Relaxed structures from a DFT study of N2 adsorbed on Ni/Si-terminated NiSi(010) (axes b < a < c)

They can include metastable forms and reference structures, such as a clean host or a free molecule. Learned potentials proposed many of the starting structures, and made any amorphous part.

A slab (N2Ni40Si40), relaxed in rev-vdW-DF2 with the first 32 atoms held:
82
Lattice="11.2008 0 0 -5.6004 10.3126 0 0 0 25" pbc="T T F"
Ni 1.742 0.04 6
Ni 7.342 0.04 6
Si -0.473 0.931 6
Si 5.128 0.931 6
Ni 1.058 2.618 6
Ni 6.659 2.618 6
Si 3.273 3.509 6
Si 8.873 3.509 6
Ni 1.742 5.196 6
Ni 7.343 5.196 6
Si -0.473 6.087 6
Si 5.128 6.087 6
Ni 1.058 7.774 6
Ni 6.659 7.774 6
Si -2.328 8.666 6
Si 3.273 8.666 6
Si 2.328 1.647 7.682
Si 7.928 1.647 7.682
Ni -1.058 2.538 7.682
Ni 4.542 2.538 7.682
Si 0.473 4.225 7.682
Si 6.073 4.225 7.682
Ni -1.742 5.117 7.682
Ni 3.858 5.117 7.682
Si -3.273 6.803 7.682
Si 2.328 6.803 7.682
Ni -1.058 7.695 7.682
Ni 4.542 7.695 7.682
Si 0.473 9.382 7.682
Si 6.073 9.382 7.682
Ni -1.742 10.273 7.682
Ni 3.858 10.273 7.682
Si 5.141 0.933 9.342
Si -0.464 0.957 9.348
Ni 6.664 2.63 9.345
Si 3.244 3.51 9.339
Si 5.155 6.101 9.33
Si -2.338 8.681 9.35
Si 3.258 8.67 9.34
Ni 7.342 0.049 9.354
Ni 1.741 0.065 9.377
Ni 1.053 2.634 9.35
Si 8.883 3.51 9.365
Ni 1.735 5.2 9.375
Ni 7.359 5.202 9.355
Si -0.463 6.08 9.357
Ni 1.049 7.785 9.353
Ni 6.663 7.79 9.353
Si 7.911 1.645 11.046
Ni 4.528 2.545 10.976
Si 6.064 4.22 11.02
Ni -1.711 5.11 11.049
Ni 3.88 5.138 10.972
Si -3.255 6.787 11.043
Si 2.339 6.816 11.028
Ni -1.069 7.7 11.015
Ni 4.52 7.701 11.018
Si 0.455 9.384 11.039
Si 6.063 9.359 11.022
Ni -1.736 10.3 11.026
Ni 3.864 10.284 10.99
Si 2.309 1.697 11.1
Ni -1.075 2.531 11.08
Si 0.499 4.15 11.093
Ni 1.741 0.054 12.557
Ni 7.331 0.075 12.584
Si -0.38 0.861 12.622
Ni 6.617 2.658 12.586
Ni 1.79 5.231 12.551
Ni 7.311 5.229 12.577
Si -0.355 6.088 12.63
Ni 1.075 7.824 12.577
Ni 6.656 7.799 12.571
Si 5.188 0.91 12.667
Si 3.313 3.53 12.659
Si 8.742 3.491 12.668
Si 5.182 6.065 12.653
Si -2.407 8.634 12.652
Si 3.209 8.662 12.671
Ni 1.126 2.649 12.843
N 0.678 3.005 14.638
N 0.496 3.216 15.716

A slab (N2Ni40Si40), relaxed in rev-vdW-DF2 with the first 32 atoms held:
82
Lattice="11.2008 0 0 -5.6004 10.3126 0 0 0 25" pbc="T T F"
Ni 1.742 0.04 6
Ni 7.342 0.04 6
Si -0.473 0.931 6
Si 5.128 0.931 6
Ni 1.058 2.618 6
Ni 6.659 2.618 6
Si 3.273 3.509 6
Si 8.873 3.509 6
Ni 1.742 5.196 6
Ni 7.343 5.196 6
Si -0.473 6.087 6
Si 5.128 6.087 6
Ni 1.058 7.774 6
Ni 6.659 7.774 6
Si -2.328 8.666 6
Si 3.273 8.666 6
Si 2.328 1.647 7.682
Si 7.928 1.647 7.682
Ni -1.058 2.538 7.682
Ni 4.542 2.538 7.682
Si 0.473 4.225 7.682
Si 6.073 4.225 7.682
Ni -1.742 5.117 7.682
Ni 3.858 5.117 7.682
Si -3.273 6.803 7.682
Si 2.328 6.803 7.682
Ni -1.058 7.695 7.682
Ni 4.542 7.695 7.682
Si 0.473 9.382 7.682
Si 6.073 9.382 7.682
Ni -1.742 10.273 7.682
Ni 3.858 10.273 7.682
Si -0.462 0.94 9.349
Si 5.138 0.939 9.35
Si -0.462 6.096 9.35
Ni 1.746 0.049 9.357
Ni 7.347 0.049 9.357
Ni 1.058 2.631 9.357
Ni 6.658 2.631 9.357
Si 3.266 3.518 9.351
Si 8.866 3.516 9.35
Ni 1.746 5.206 9.358
Ni 7.346 5.205 9.357
Si 5.138 6.096 9.351
Ni 1.059 7.787 9.358
Ni 6.658 7.787 9.357
Si -2.335 8.673 9.351
Si 3.266 8.673 9.351
Si 2.334 1.642 11.042
Si 7.934 1.643 11.043
Ni -1.077 2.545 11.025
Ni 4.525 2.546 11.024
Si 0.462 4.219 11.038
Si 6.067 4.219 11.041
Ni -1.725 5.127 11.023
Ni 3.878 5.127 11.03
Si -3.265 6.8 11.042
Si 2.337 6.8 11.043
Ni -1.076 7.703 11.024
Ni 4.526 7.703 11.026
Si 0.464 9.379 11.04
Si 6.066 9.378 11.04
Ni -1.724 10.283 11.025
Ni 3.876 10.284 11.024
Ni 1.739 0.073 12.582
Ni 7.337 0.074 12.582
Ni 1.059 2.653 12.581
Ni 6.662 2.653 12.583
Ni 1.736 5.227 12.576
Ni 7.342 5.229 12.581
Ni 1.06 7.81 12.579
Ni 6.663 7.811 12.582
Si -0.394 0.915 12.663
Si 5.205 0.917 12.665
Si 3.19 3.489 12.665
Si 8.794 3.491 12.669
Si -0.395 6.072 12.662
Si 5.213 6.074 12.66
Si -2.406 8.649 12.668
Si 3.192 8.651 12.665
N 2.982 5.897 16.076
N 2.412 6.793 16.366

A slab (N2Ni40Si40), relaxed in rev-vdW-DF2 with the first 32 atoms held:
82
Lattice="11.2008 0 0 -5.6004 10.3126 0 0 0 25" pbc="T T F"
Ni 1.742 0.04 6
Ni 7.342 0.04 6
Si -0.473 0.931 6
Si 5.128 0.931 6
Ni 1.058 2.618 6
Ni 6.659 2.618 6
Si 3.273 3.509 6
Si 8.873 3.509 6
Ni 1.742 5.196 6
Ni 7.343 5.196 6
Si -0.473 6.087 6
Si 5.128 6.087 6
Ni 1.058 7.774 6
Ni 6.659 7.774 6
Si -2.328 8.666 6
Si 3.273 8.666 6
Si 2.328 1.647 7.682
Si 7.928 1.647 7.682
Ni -1.058 2.538 7.682
Ni 4.542 2.538 7.682
Si 0.473 4.225 7.682
Si 6.073 4.225 7.682
Ni -1.742 5.117 7.682
Ni 3.858 5.117 7.682
Si -3.273 6.803 7.682
Si 2.328 6.803 7.682
Ni -1.058 7.695 7.682
Ni 4.542 7.695 7.682
Si 0.473 9.382 7.682
Si 6.073 9.382 7.682
Ni -1.742 10.273 7.682
Ni 3.858 10.273 7.682
Si -0.461 0.939 9.349
Si -0.461 6.096 9.349
Ni 1.746 0.049 9.357
Ni 7.347 0.049 9.357
Si 5.138 0.941 9.351
Ni 1.058 2.631 9.357
Ni 6.658 2.631 9.359
Si 3.267 3.516 9.353
Si 8.866 3.517 9.351
Ni 1.747 5.205 9.357
Ni 7.346 5.205 9.359
Si 5.138 6.096 9.35
Ni 1.058 7.788 9.357
Ni 6.658 7.787 9.357
Si -2.335 8.673 9.35
Si 3.265 8.673 9.351
Si 2.332 1.641 11.043
Si 7.938 1.642 11.042
Ni -1.074 2.545 11.023
Ni 4.523 2.545 11.033
Si 0.464 4.221 11.04
Si 6.064 4.22 11.042
Ni -1.723 5.128 11.023
Ni 3.876 5.128 11.027
Si -3.264 6.802 11.042
Si 2.335 6.801 11.043
Ni -1.075 7.703 11.025
Ni 4.525 7.703 11.026
Si 0.466 9.376 11.04
Si 6.066 9.377 11.041
Ni -1.724 10.283 11.023
Ni 3.877 10.282 11.024
Ni 1.737 0.072 12.583
Ni 7.341 0.072 12.581
Ni 1.056 2.653 12.582
Ni 6.665 2.651 12.58
Ni 1.735 5.231 12.582
Ni 7.342 5.229 12.576
Ni 1.061 7.81 12.583
Ni 6.664 7.811 12.584
Si -0.396 0.915 12.664
Si 5.209 0.912 12.66
Si 3.184 3.493 12.664
Si 8.797 3.492 12.666
Si -0.396 6.074 12.663
Si 5.21 6.076 12.661
Si -2.405 8.649 12.67
Si 3.193 8.647 12.67
N 5.777 3.522 15.916
N 6.483 3.952 16.644

A slab (N2Ni40Si40), relaxed in rev-vdW-DF2 with the first 32 atoms held:
82
Lattice="11.2008 0 0 -5.6004 10.3126 0 0 0 25" pbc="T T F"
Ni 1.742 0.04 6
Ni 7.342 0.04 6
Si -0.473 0.931 6
Si 5.128 0.931 6
Ni 1.058 2.618 6
Ni 6.659 2.618 6
Si 3.273 3.509 6
Si 8.873 3.509 6
Ni 1.742 5.196 6
Ni 7.343 5.196 6
Si -0.473 6.087 6
Si 5.128 6.087 6
Ni 1.058 7.774 6
Ni 6.659 7.774 6
Si -2.328 8.666 6
Si 3.273 8.666 6
Si 2.328 1.647 7.682
Si 7.928 1.647 7.682
Ni -1.058 2.538 7.682
Ni 4.542 2.538 7.682
Si 0.473 4.225 7.682
Si 6.073 4.225 7.682
Ni -1.742 5.117 7.682
Ni 3.858 5.117 7.682
Si -3.273 6.803 7.682
Si 2.328 6.803 7.682
Ni -1.058 7.695 7.682
Ni 4.542 7.695 7.682
Si 0.473 9.382 7.682
Si 6.073 9.382 7.682
Ni -1.742 10.273 7.682
Ni 3.858 10.273 7.682
Si -0.461 0.94 9.349
Si 5.138 0.94 9.35
Si -0.462 6.096 9.35
Ni 1.746 0.049 9.357
Ni 7.347 0.049 9.357
Ni 1.058 2.631 9.357
Ni 6.658 2.631 9.357
Si 3.266 3.518 9.351
Si 8.866 3.516 9.351
Ni 1.746 5.205 9.359
Ni 7.346 5.205 9.357
Si 5.138 6.096 9.351
Ni 1.059 7.787 9.358
Ni 6.658 7.787 9.358
Si -2.335 8.673 9.351
Si 3.266 8.673 9.351
Si 2.334 1.642 11.042
Si 7.935 1.643 11.043
Ni -1.076 2.545 11.025
Ni 4.525 2.546 11.025
Si 0.462 4.22 11.039
Si 6.068 4.219 11.041
Ni -1.724 5.126 11.024
Ni 3.878 5.127 11.03
Si -3.264 6.8 11.042
Si 2.336 6.8 11.044
Ni -1.075 7.703 11.024
Ni 4.526 7.703 11.027
Si 0.464 9.379 11.04
Si 6.066 9.378 11.041
Ni -1.724 10.284 11.025
Ni 3.876 10.284 11.024
Ni 1.739 0.073 12.583
Ni 7.337 0.074 12.582
Ni 1.059 2.653 12.582
Ni 6.662 2.653 12.584
Ni 1.737 5.227 12.577
Ni 7.343 5.228 12.581
Ni 1.06 7.81 12.579
Ni 6.664 7.812 12.582
Si -0.394 0.915 12.664
Si 5.205 0.918 12.665
Si 3.19 3.489 12.665
Si 8.795 3.49 12.669
Si -0.395 6.073 12.663
Si 5.215 6.073 12.658
Si -2.406 8.649 12.668
Si 3.191 8.652 12.665
N 3.152 5.893 16.082
N 2.862 6.912 16.382
